Relaxed surfaces of Hf7Rh2B11 (Pmmm)

Miller indices refer to the conventional cell with roughly a = 3.5 Å, b = 3.1 Å, c = 81.2 Å. A slab's termination, or an adsorbate's site, needn't be the most stable one. Unless it was free, the lattice is the bulk crystal's, which may come from another functional.

A (001) slab with Hf3Rh4 beyond the crystal's formula (B44Hf31Rh12), relaxed in r2SCAN:
87
Lattice="3.1427 0 0 0 3.4756 0 0 0 105.1408" pbc="T T F"
Rh 1.571 0 7.53
Hf 0 1.738 8.742
Rh 1.571 0 10.437
Hf 0 1.738 11.986
Rh 1.571 0 13.476
Hf 0 1.738 15.234
Rh 1.571 0 16.428
Rh 0 1.738 18.187
Hf 1.571 0 19.42
Rh 0 1.738 21.114
Hf 1.571 0 22.705
B 0 1.738 23.583
B 1.571 1.738 24.489
Hf 0 0 25.391
B 1.571 1.738 26.311
B 0 1.738 27.217
Hf 1.571 0 28.115
B 0 1.738 29.026
B 1.571 1.738 29.93
Hf 0 0 30.841
B 1.571 1.738 31.743
B 0 1.738 32.649
Hf 1.571 0 33.555
B 0 1.738 34.46
B 1.571 1.738 35.366
Hf 0 0 36.271
B 1.571 1.738 37.177
B 0 1.738 38.082
Hf 1.571 0 38.988
B 0 1.738 39.893
B 1.571 1.738 40.799
Hf 0 0 41.704
B 1.571 1.738 42.61
B 0 1.738 43.516
Hf 1.571 0 44.421
B 0 1.738 45.326
B 1.571 1.738 46.232
Hf 0 0 47.138
B 1.571 1.738 48.043
B 0 1.738 48.949
Hf 1.571 0 49.854
B 0 1.738 50.759
B 1.571 1.738 51.665
Hf 0 0 52.57
B 1.571 1.738 53.476
B 0 1.738 54.382
Hf 1.571 0 55.287
B 0 1.738 56.192
B 1.571 1.738 57.098
Hf 0 0 58.003
B 1.571 1.738 58.909
B 0 1.738 59.814
Hf 1.571 0 60.72
B 0 1.738 61.625
B 1.571 1.738 62.531
Hf 0 0 63.436
B 1.571 1.738 64.341
B 0 1.738 65.247
Hf 1.571 0 66.153
B 0 1.738 67.058
B 1.571 1.738 67.964
Hf 0 0 68.87
B 1.571 1.738 69.775
B 0 1.738 70.681
Hf 1.571 0 71.586
B 0 1.738 72.492
B 1.571 1.738 73.398
Hf 0 0 74.3
B 1.571 1.738 75.211
B 0 1.738 76.114
Hf 1.571 0 77.025
B 0 1.738 77.924
B 1.571 1.738 78.83
Hf 0 0 79.75
B 1.571 1.738 80.652
B 0 1.738 81.558
Hf 1.571 0 82.436
Rh 0 1.738 84.027
Hf 1.571 0 85.72
Rh 0 1.738 86.954
Rh 1.571 0 88.712
Hf 0 1.738 89.907
Rh 1.571 0 91.665
Hf 0 1.738 93.155
Rh 1.571 0 94.703
Hf 0 1.738 96.399
Rh 1.571 0 97.611

A (001) slab with B22Hf11 beyond the crystal's formula (B88Hf53Rh12), relaxed in r2SCAN:
153
Lattice="3.1427 0 0 0 3.4756 0 0 0 164.9717" pbc="T T F"
Rh 0 1.738 7.575
Hf 1.571 0 8.801
Rh 0 1.738 10.424
Hf 1.571 0 12.034
B 0 1.738 12.884
B 1.571 1.738 13.797
Hf 0 0 14.701
B 1.571 1.738 15.619
B 0 1.738 16.525
Hf 1.571 0 17.422
B 0 1.738 18.334
B 1.571 1.738 19.237
Hf 0 0 20.147
B 1.571 1.738 21.049
B 0 1.738 21.955
Hf 1.571 0 22.861
B 0 1.738 23.767
B 1.571 1.738 24.672
Hf 0 0 25.578
B 1.571 1.738 26.484
B 0 1.738 27.389
Hf 1.571 0 28.294
B 0 1.738 29.2
B 1.571 1.738 30.106
Hf 0 0 31.011
B 1.571 1.738 31.916
B 0 1.738 32.822
Hf 1.571 0 33.727
B 0 1.738 34.633
B 1.571 1.738 35.538
Hf 0 0 36.444
B 1.571 1.738 37.349
B 0 1.738 38.255
Hf 1.571 0 39.16
B 0 1.738 40.066
B 1.571 1.738 40.972
Hf 0 0 41.877
B 1.571 1.738 42.782
B 0 1.738 43.688
Hf 1.571 0 44.593
B 0 1.738 45.499
B 1.571 1.738 46.405
Hf 0 0 47.31
B 1.571 1.738 48.215
B 0 1.738 49.121
Hf 1.571 0 50.026
B 0 1.738 50.932
B 1.571 1.738 51.837
Hf 0 0 52.743
B 1.571 1.738 53.648
B 0 1.738 54.554
Hf 1.571 0 55.46
B 0 1.738 56.365
B 1.571 1.738 57.27
Hf 0 0 58.176
B 1.571 1.738 59.081
B 0 1.738 59.987
Hf 1.571 0 60.892
B 0 1.738 61.798
B 1.571 1.738 62.704
Hf 0 0 63.606
B 1.571 1.738 64.517
B 0 1.738 65.42
Hf 1.571 0 66.331
B 0 1.738 67.23
B 1.571 1.738 68.136
Hf 0 0 69.056
B 1.571 1.738 69.958
B 0 1.738 70.864
Hf 1.571 0 71.742
Rh 0 1.738 73.333
Hf 1.571 0 75.025
Rh 0 1.738 76.259
Rh 1.571 0 78.019
Hf 0 1.738 79.222
Rh 1.571 0 80.969
Hf 0 1.738 82.486
Rh 1.571 0 84.002
Hf 0 1.738 85.75
Rh 1.571 0 86.953
Rh 0 1.738 88.712
Hf 1.571 0 89.946
Rh 0 1.738 91.639
Hf 1.571 0 93.229
B 0 1.738 94.108
B 1.571 1.738 95.014
Hf 0 0 95.916
B 1.571 1.738 96.836
B 0 1.738 97.742
Hf 1.571 0 98.64
B 0 1.738 99.552
B 1.571 1.738 100.455
Hf 0 0 101.365
B 1.571 1.738 102.268
B 0 1.738 103.173
Hf 1.571 0 104.079
B 0 1.738 104.985
B 1.571 1.738 105.89
Hf 0 0 106.796
B 1.571 1.738 107.702
B 0 1.738 108.607
Hf 1.571 0 109.512
B 0 1.738 110.418
B 1.571 1.738 111.324
Hf 0 0 112.229
B 1.571 1.738 113.134
B 0 1.738 114.04
Hf 1.571 0 114.945
B 0 1.738 115.851
B 1.571 1.738 116.756
Hf 0 0 117.662
B 1.571 1.738 118.567
B 0 1.738 119.473
Hf 1.571 0 120.378
B 0 1.738 121.284
B 1.571 1.738 122.19
Hf 0 0 123.095
B 1.571 1.738 124
B 0 1.738 124.906
Hf 1.571 0 125.811
B 0 1.738 126.717
B 1.571 1.738 127.623
Hf 0 0 128.528
B 1.571 1.738 129.433
B 0 1.738 130.339
Hf 1.571 0 131.244
B 0 1.738 132.15
B 1.571 1.738 133.055
Hf 0 0 133.961
B 1.571 1.738 134.866
B 0 1.738 135.772
Hf 1.571 0 136.677
B 0 1.738 137.583
B 1.571 1.738 138.488
Hf 0 0 139.394
B 1.571 1.738 140.299
B 0 1.738 141.205
Hf 1.571 0 142.11
B 0 1.738 143.016
B 1.571 1.738 143.922
Hf 0 0 144.825
B 1.571 1.738 145.734
B 0 1.738 146.638
Hf 1.571 0 147.55
B 0 1.738 148.446
B 1.571 1.738 149.352
Hf 0 0 150.271
B 1.571 1.738 151.175
B 0 1.738 152.087
Hf 1.571 0 152.938
Rh 0 1.738 154.548
Hf 1.571 0 156.17
Rh 0 1.738 157.397

A (001) slab with HfRh2 beyond the crystal's formula (B44Hf29Rh10), relaxed in r2SCAN:
83
Lattice="3.1427 0 0 0 3.4756 0 0 0 99.2419" pbc="T T F"
Rh 1.571 0 7.691
Hf 0 1.738 8.949
Rh 1.571 0 10.561
Hf 0 1.738 12.249
Rh 1.571 0 13.49
Rh 0 1.738 15.245
Hf 1.571 0 16.471
Rh 0 1.738 18.165
Hf 1.571 0 19.755
B 0 1.738 20.632
B 1.571 1.738 21.538
Hf 0 0 22.44
B 1.571 1.738 23.36
B 0 1.738 24.266
Hf 1.571 0 25.164
B 0 1.738 26.076
B 1.571 1.738 26.979
Hf 0 0 27.89
B 1.571 1.738 28.792
B 0 1.738 29.698
Hf 1.571 0 30.604
B 0 1.738 31.51
B 1.571 1.738 32.415
Hf 0 0 33.321
B 1.571 1.738 34.227
B 0 1.738 35.132
Hf 1.571 0 36.037
B 0 1.738 36.943
B 1.571 1.738 37.849
Hf 0 0 38.754
B 1.571 1.738 39.66
B 0 1.738 40.566
Hf 1.571 0 41.471
B 0 1.738 42.376
B 1.571 1.738 43.282
Hf 0 0 44.188
B 1.571 1.738 45.093
B 0 1.738 45.999
Hf 1.571 0 46.904
B 0 1.738 47.81
B 1.571 1.738 48.716
Hf 0 0 49.621
B 1.571 1.738 50.526
B 0 1.738 51.432
Hf 1.571 0 52.338
B 0 1.738 53.243
B 1.571 1.738 54.149
Hf 0 0 55.054
B 1.571 1.738 55.96
B 0 1.738 56.865
Hf 1.571 0 57.771
B 0 1.738 58.676
B 1.571 1.738 59.582
Hf 0 0 60.488
B 1.571 1.738 61.393
B 0 1.738 62.299
Hf 1.571 0 63.205
B 0 1.738 64.11
B 1.571 1.738 65.015
Hf 0 0 65.921
B 1.571 1.738 66.827
B 0 1.738 67.732
Hf 1.571 0 68.638
B 0 1.738 69.544
B 1.571 1.738 70.45
Hf 0 0 71.352
B 1.571 1.738 72.263
B 0 1.738 73.166
Hf 1.571 0 74.077
B 0 1.738 74.976
B 1.571 1.738 75.882
Hf 0 0 76.802
B 1.571 1.738 77.704
B 0 1.738 78.61
Hf 1.571 0 79.487
Rh 0 1.738 81.077
Hf 1.571 0 82.771
Rh 0 1.738 83.997
Rh 1.571 0 85.752
Hf 0 1.738 86.993
Rh 1.571 0 88.681
Hf 0 1.738 90.293
Rh 1.571 0 91.551

A (001) slab with B33Hf16 beyond the crystal's formula (B88Hf51Rh10), relaxed in r2SCAN:
149
Lattice="3.1427 0 0 0 3.4756 0 0 0 159.1175" pbc="T T F"
Rh 0 1.738 7.719
Hf 1.571 0 9.019
B 0 1.738 9.981
B 1.571 1.738 10.878
Hf 0 0 11.778
B 1.571 1.738 12.689
B 0 1.738 13.598
Hf 1.571 0 14.501
B 0 1.738 15.405
B 1.571 1.738 16.312
Hf 0 0 17.22
B 1.571 1.738 18.123
B 0 1.738 19.029
Hf 1.571 0 19.933
B 0 1.738 20.839
B 1.571 1.738 21.746
Hf 0 0 22.65
B 1.571 1.738 23.556
B 0 1.738 24.461
Hf 1.571 0 25.367
B 0 1.738 26.272
B 1.571 1.738 27.178
Hf 0 0 28.083
B 1.571 1.738 28.989
B 0 1.738 29.895
Hf 1.571 0 30.8
B 0 1.738 31.705
B 1.571 1.738 32.611
Hf 0 0 33.516
B 1.571 1.738 34.422
B 0 1.738 35.327
Hf 1.571 0 36.233
B 0 1.738 37.138
B 1.571 1.738 38.044
Hf 0 0 38.949
B 1.571 1.738 39.855
B 0 1.738 40.761
Hf 1.571 0 41.666
B 0 1.738 42.572
B 1.571 1.738 43.477
Hf 0 0 44.383
B 1.571 1.738 45.288
B 0 1.738 46.194
Hf 1.571 0 47.099
B 0 1.738 48.005
B 1.571 1.738 48.91
Hf 0 0 49.816
B 1.571 1.738 50.721
B 0 1.738 51.627
Hf 1.571 0 52.533
B 0 1.738 53.438
B 1.571 1.738 54.343
Hf 0 0 55.249
B 1.571 1.738 56.155
B 0 1.738 57.06
Hf 1.571 0 57.965
B 0 1.738 58.872
B 1.571 1.738 59.777
Hf 0 0 60.679
B 1.571 1.738 61.59
B 0 1.738 62.493
Hf 1.571 0 63.405
B 0 1.738 64.303
B 1.571 1.738 65.208
Hf 0 0 66.129
B 1.571 1.738 67.032
B 0 1.738 67.938
Hf 1.571 0 68.816
Rh 0 1.738 70.407
Hf 1.571 0 72.099
Rh 0 1.738 73.334
Rh 1.571 0 75.093
Hf 0 1.738 76.295
Rh 1.571 0 78.043
Hf 0 1.738 79.559
Rh 1.571 0 81.075
Hf 0 1.738 82.822
Rh 1.571 0 84.025
Rh 0 1.738 85.784
Hf 1.571 0 87.018
Rh 0 1.738 88.711
Hf 1.571 0 90.302
B 0 1.738 91.18
B 1.571 1.738 92.086
Hf 0 0 92.988
B 1.571 1.738 93.909
B 0 1.738 94.814
Hf 1.571 0 95.713
B 0 1.738 96.624
B 1.571 1.738 97.527
Hf 0 0 98.438
B 1.571 1.738 99.34
B 0 1.738 100.246
Hf 1.571 0 101.152
B 0 1.738 102.057
B 1.571 1.738 102.963
Hf 0 0 103.868
B 1.571 1.738 104.775
B 0 1.738 105.679
Hf 1.571 0 106.585
B 0 1.738 107.491
B 1.571 1.738 108.396
Hf 0 0 109.302
B 1.571 1.738 110.207
B 0 1.738 111.113
Hf 1.571 0 112.018
B 0 1.738 112.924
B 1.571 1.738 113.829
Hf 0 0 114.735
B 1.571 1.738 115.64
B 0 1.738 116.546
Hf 1.571 0 117.451
B 0 1.738 118.357
B 1.571 1.738 119.263
Hf 0 0 120.168
B 1.571 1.738 121.073
B 0 1.738 121.979
Hf 1.571 0 122.885
B 0 1.738 123.79
B 1.571 1.738 124.695
Hf 0 0 125.601
B 1.571 1.738 126.507
B 0 1.738 127.412
Hf 1.571 0 128.317
B 0 1.738 129.223
B 1.571 1.738 130.129
Hf 0 0 131.034
B 1.571 1.738 131.939
B 0 1.738 132.845
Hf 1.571 0 133.751
B 0 1.738 134.656
B 1.571 1.738 135.562
Hf 0 0 136.467
B 1.571 1.738 137.372
B 0 1.738 138.278
Hf 1.571 0 139.184
B 0 1.738 140.088
B 1.571 1.738 140.994
Hf 0 0 141.898
B 1.571 1.738 142.806
B 0 1.738 143.712
Hf 1.571 0 144.617
B 0 1.738 145.519
B 1.571 1.738 146.428
Hf 0 0 147.34
B 1.571 1.738 148.239
B 0 1.738 149.136
Hf 1.571 0 150.099
Rh 0 1.738 151.398

A (001) slab with B36Hf19 beyond the crystal's formula (B80Hf47Rh8), relaxed in r2SCAN:
135
Lattice="3.1427 0 0 0 3.4756 0 0 0 145.1138" pbc="T T F"
Hf 1.571 0 7.564
B 0 1.738 8.382
B 1.571 1.738 9.292
Hf 0 0 10.204
B 1.571 1.738 11.132
B 0 1.738 12.033
Hf 1.571 0 12.926
B 0 1.738 13.841
B 1.571 1.738 14.743
Hf 0 0 15.652
B 1.571 1.738 16.556
B 0 1.738 17.461
Hf 1.571 0 18.367
B 0 1.738 19.273
B 1.571 1.738 20.178
Hf 0 0 21.085
B 1.571 1.738 21.989
B 0 1.738 22.895
Hf 1.571 0 23.8
B 0 1.738 24.706
B 1.571 1.738 25.611
Hf 0 0 26.516
B 1.571 1.738 27.422
B 0 1.738 28.327
Hf 1.571 0 29.232
B 0 1.738 30.138
B 1.571 1.738 31.044
Hf 0 0 31.949
B 1.571 1.738 32.854
B 0 1.738 33.76
Hf 1.571 0 34.666
B 0 1.738 35.571
B 1.571 1.738 36.477
Hf 0 0 37.382
B 1.571 1.738 38.288
B 0 1.738 39.193
Hf 1.571 0 40.099
B 0 1.738 41.004
B 1.571 1.738 41.91
Hf 0 0 42.815
B 1.571 1.738 43.72
B 0 1.738 44.626
Hf 1.571 0 45.532
B 0 1.738 46.437
B 1.571 1.738 47.342
Hf 0 0 48.248
B 1.571 1.738 49.154
B 0 1.738 50.059
Hf 1.571 0 50.964
B 0 1.738 51.871
B 1.571 1.738 52.776
Hf 0 0 53.678
B 1.571 1.738 54.589
B 0 1.738 55.492
Hf 1.571 0 56.404
B 0 1.738 57.302
B 1.571 1.738 58.208
Hf 0 0 59.128
B 1.571 1.738 60.03
B 0 1.738 60.936
Hf 1.571 0 61.814
Rh 0 1.738 63.405
Hf 1.571 0 65.097
Rh 0 1.738 66.331
Rh 1.571 0 68.09
Hf 0 1.738 69.293
Rh 1.571 0 71.04
Hf 0 1.738 72.557
Rh 1.571 0 74.074
Hf 0 1.738 75.821
Rh 1.571 0 77.023
Rh 0 1.738 78.783
Hf 1.571 0 80.017
Rh 0 1.738 81.709
Hf 1.571 0 83.3
B 0 1.738 84.178
B 1.571 1.738 85.084
Hf 0 0 85.986
B 1.571 1.738 86.906
B 0 1.738 87.812
Hf 1.571 0 88.71
B 0 1.738 89.622
B 1.571 1.738 90.525
Hf 0 0 91.435
B 1.571 1.738 92.338
B 0 1.738 93.243
Hf 1.571 0 94.149
B 0 1.738 95.055
B 1.571 1.738 95.96
Hf 0 0 96.866
B 1.571 1.738 97.772
B 0 1.738 98.677
Hf 1.571 0 99.582
B 0 1.738 100.488
B 1.571 1.738 101.393
Hf 0 0 102.299
B 1.571 1.738 103.204
B 0 1.738 104.11
Hf 1.571 0 105.015
B 0 1.738 105.921
B 1.571 1.738 106.826
Hf 0 0 107.732
B 1.571 1.738 108.637
B 0 1.738 109.543
Hf 1.571 0 110.448
B 0 1.738 111.354
B 1.571 1.738 112.26
Hf 0 0 113.165
B 1.571 1.738 114.07
B 0 1.738 114.976
Hf 1.571 0 115.882
B 0 1.738 116.787
B 1.571 1.738 117.692
Hf 0 0 118.598
B 1.571 1.738 119.503
B 0 1.738 120.408
Hf 1.571 0 121.314
B 0 1.738 122.219
B 1.571 1.738 123.125
Hf 0 0 124.029
B 1.571 1.738 124.936
B 0 1.738 125.841
Hf 1.571 0 126.747
B 0 1.738 127.652
B 1.571 1.738 128.558
Hf 0 0 129.462
B 1.571 1.738 130.371
B 0 1.738 131.272
Hf 1.571 0 132.188
B 0 1.738 133.081
B 1.571 1.738 133.982
Hf 0 0 134.909
B 1.571 1.738 135.822
B 0 1.738 136.732
Hf 1.571 0 137.55

A (001) slab with B40Hf21 beyond the crystal's formula (B84Hf49Rh8), relaxed in r2SCAN:
141
Lattice="3.1427 0 0 0 3.4756 0 0 0 150.5634" pbc="T T F"
Hf 0 0 7.572
B 1.571 1.738 8.39
B 0 1.738 9.3
Hf 1.571 0 10.213
B 0 1.738 11.14
B 1.571 1.738 12.041
Hf 0 0 12.934
B 1.571 1.738 13.85
B 0 1.738 14.752
Hf 1.571 0 15.661
B 0 1.738 16.564
B 1.571 1.738 17.47
Hf 0 0 18.375
B 1.571 1.738 19.281
B 0 1.738 20.186
Hf 1.571 0 21.093
B 0 1.738 21.998
B 1.571 1.738 22.903
Hf 0 0 23.809
B 1.571 1.738 24.714
B 0 1.738 25.619
Hf 1.571 0 26.525
B 0 1.738 27.43
B 1.571 1.738 28.335
Hf 0 0 29.24
B 1.571 1.738 30.146
B 0 1.738 31.052
Hf 1.571 0 31.957
B 0 1.738 32.862
B 1.571 1.738 33.768
Hf 0 0 34.674
B 1.571 1.738 35.579
B 0 1.738 36.485
Hf 1.571 0 37.39
B 0 1.738 38.296
B 1.571 1.738 39.201
Hf 0 0 40.107
B 1.571 1.738 41.012
B 0 1.738 41.918
Hf 1.571 0 42.823
B 0 1.738 43.728
B 1.571 1.738 44.634
Hf 0 0 45.54
B 1.571 1.738 46.445
B 0 1.738 47.35
Hf 1.571 0 48.256
B 0 1.738 49.162
B 1.571 1.738 50.067
Hf 0 0 50.972
B 1.571 1.738 51.878
B 0 1.738 52.783
Hf 1.571 0 53.689
B 0 1.738 54.595
B 1.571 1.738 55.501
Hf 0 0 56.403
B 1.571 1.738 57.313
B 0 1.738 58.217
Hf 1.571 0 59.128
B 0 1.738 60.026
B 1.571 1.738 60.932
Hf 0 0 61.852
B 1.571 1.738 62.754
B 0 1.738 63.66
Hf 1.571 0 64.538
Rh 0 1.738 66.129
Hf 1.571 0 67.822
Rh 0 1.738 69.056
Rh 1.571 0 70.815
Hf 0 1.738 72.018
Rh 1.571 0 73.765
Hf 0 1.738 75.282
Rh 1.571 0 76.798
Hf 0 1.738 78.545
Rh 1.571 0 79.748
Rh 0 1.738 81.507
Hf 1.571 0 82.742
Rh 0 1.738 84.434
Hf 1.571 0 86.025
B 0 1.738 86.903
B 1.571 1.738 87.809
Hf 0 0 88.711
B 1.571 1.738 89.631
B 0 1.738 90.537
Hf 1.571 0 91.435
B 0 1.738 92.347
B 1.571 1.738 93.25
Hf 0 0 94.16
B 1.571 1.738 95.063
B 0 1.738 95.968
Hf 1.571 0 96.875
B 0 1.738 97.78
B 1.571 1.738 98.685
Hf 0 0 99.591
B 1.571 1.738 100.497
B 0 1.738 101.402
Hf 1.571 0 102.307
B 0 1.738 103.213
B 1.571 1.738 104.119
Hf 0 0 105.024
B 1.571 1.738 105.929
B 0 1.738 106.835
Hf 1.571 0 107.741
B 0 1.738 108.646
B 1.571 1.738 109.551
Hf 0 0 110.457
B 1.571 1.738 111.362
B 0 1.738 112.268
Hf 1.571 0 113.173
B 0 1.738 114.079
B 1.571 1.738 114.984
Hf 0 0 115.889
B 1.571 1.738 116.795
B 0 1.738 117.701
Hf 1.571 0 118.606
B 0 1.738 119.512
B 1.571 1.738 120.417
Hf 0 0 121.323
B 1.571 1.738 122.228
B 0 1.738 123.133
Hf 1.571 0 124.039
B 0 1.738 124.944
B 1.571 1.738 125.849
Hf 0 0 126.755
B 1.571 1.738 127.66
B 0 1.738 128.566
Hf 1.571 0 129.47
B 0 1.738 130.377
B 1.571 1.738 131.282
Hf 0 0 132.188
B 1.571 1.738 133.094
B 0 1.738 133.999
Hf 1.571 0 134.902
B 0 1.738 135.811
B 1.571 1.738 136.713
Hf 0 0 137.629
B 1.571 1.738 138.522
B 0 1.738 139.423
Hf 1.571 0 140.351
B 0 1.738 141.263
B 1.571 1.738 142.174
Hf 0 0 142.992
